Relaxed point defects in BaNb2O6 (C2221)

Each is one defect in a periodic cell, named by the atoms that it adds and removes. Nearby atoms may have rearranged, and its site needn't be the most stable one. Unless it was free, the lattice is the bulk crystal's, which may come from another functional.

One O vacancy (Ba12Nb24O71), relaxed in HSE06:
107
Lattice="0 0 10.328 0 12.2564 0 -11.7772 -6.1282 0" pbc="T T T"
O -6.305 0.031 0.021
O -1.545 0.016 0.014
O -2.28 6.139 0.013
O -5.446 6.163 0.029
O -11.763 -1.586 0.433
O -3.935 -1.469 0.39
O -7.837 4.708 0.371
O -10.127 6.392 0.38
Nb -9.974 -1.659 0.712
Nb -6.075 4.457 0.732
Nb -2.165 10.574 0.727
Nb -6.068 -1.746 0.795
Nb -2.118 4.368 0.803
Nb -9.97 4.465 0.763
O -7.858 -1.952 1.142
O -9.578 2.523 1.101
O -6.128 2.522 1.107
O -1.781 2.459 1.136
O -3.905 4.224 1.149
O -11.742 4.273 1.141
O -5.671 8.619 1.127
O -2.171 8.645 1.104
Ba -3.92 7.059 2.546
O -10.052 -1.05 2.576
O -5.66 -1.02 2.581
O -2.225 -1.018 2.579
Ba -0.025 0.856 2.61
Ba -7.847 0.967 2.601
Ba -3.936 1.624 2.58
Ba -11.765 1.677 2.56
O -9.521 5.041 2.629
O -6.149 5.112 2.59
O -1.719 5.105 2.595
Ba -7.841 7.703 2.561
O -10.02 -3.711 4.005
O -7.872 -1.966 4.004
O -6.102 2.448 4.047
O -3.952 4.169 4.002
O -2.188 8.571 4.035
O -0.041 10.31 4.004
O -9.594 2.472 4.051
O -1.749 2.472 4.066
O -5.669 8.597 4.053
Nb -9.658 -1.797 4.339
Nb -5.72 -1.712 4.416
Nb -9.613 4.41 4.432
Nb -5.731 4.36 4.364
Nb -1.781 4.415 4.416
Nb -1.824 10.483 4.357
O -3.946 -1.513 4.757
O -7.845 4.61 4.814
O -0.011 4.599 4.766
O -9.451 -0.051 5.19
O -6.323 -0.023 5.167
O -1.597 -0.03 5.181
O -10.26 6.097 5.177
O -5.505 6.095 5.192
O -2.405 6.094 5.188
O -7.848 7.584 5.539
O -0.017 7.59 5.523
O -3.935 1.458 5.567
Nb -9.616 -4.472 5.921
Nb -5.706 1.678 5.911
Nb -1.778 7.798 5.89
Nb -9.657 1.723 5.952
Nb -1.81 1.742 5.965
Nb -5.733 7.866 5.951
O -9.602 -2.545 6.25
O -6.111 -2.483 6.277
O -7.871 1.901 6.299
O -0.028 1.899 6.329
O -10.036 3.633 6.286
O -5.652 3.606 6.273
O -2.181 3.641 6.29
O -3.953 8.044 6.316
O -1.752 9.736 6.26
Ba -0.016 11.306 7.632
Ba -3.931 -1.644 7.728
Ba -7.869 -0.929 7.711
O -10.093 1.095 7.738
Ba -7.842 4.498 7.709
Ba -0.001 4.501 7.726
Ba -3.92 5.194 7.726
O -9.523 7.109 7.741
O -1.693 7.148 7.742
O -5.652 1.013 7.756
O -2.215 1.015 7.763
O -6.138 7.152 7.757
O -11.746 -4.194 9.231
O -6.102 -2.475 9.222
O -9.611 -2.44 9.152
O -7.832 2.005 9.154
O -2.183 3.632 9.228
O -5.664 3.684 9.216
O -10.051 3.772 9.243
O -3.88 8.061 9.179
O -1.751 9.808 9.204
Nb -9.964 -4.31 9.532
Nb -6.054 1.768 9.535
Nb -2.096 7.888 9.523
Nb -9.961 1.738 9.6
Nb -2.165 1.695 9.593
Nb -6.068 7.839 9.581
O -11.741 1.543 9.941
O -3.939 1.502 9.937
O -7.835 7.668 9.944
O -9.371 0.017 10.185
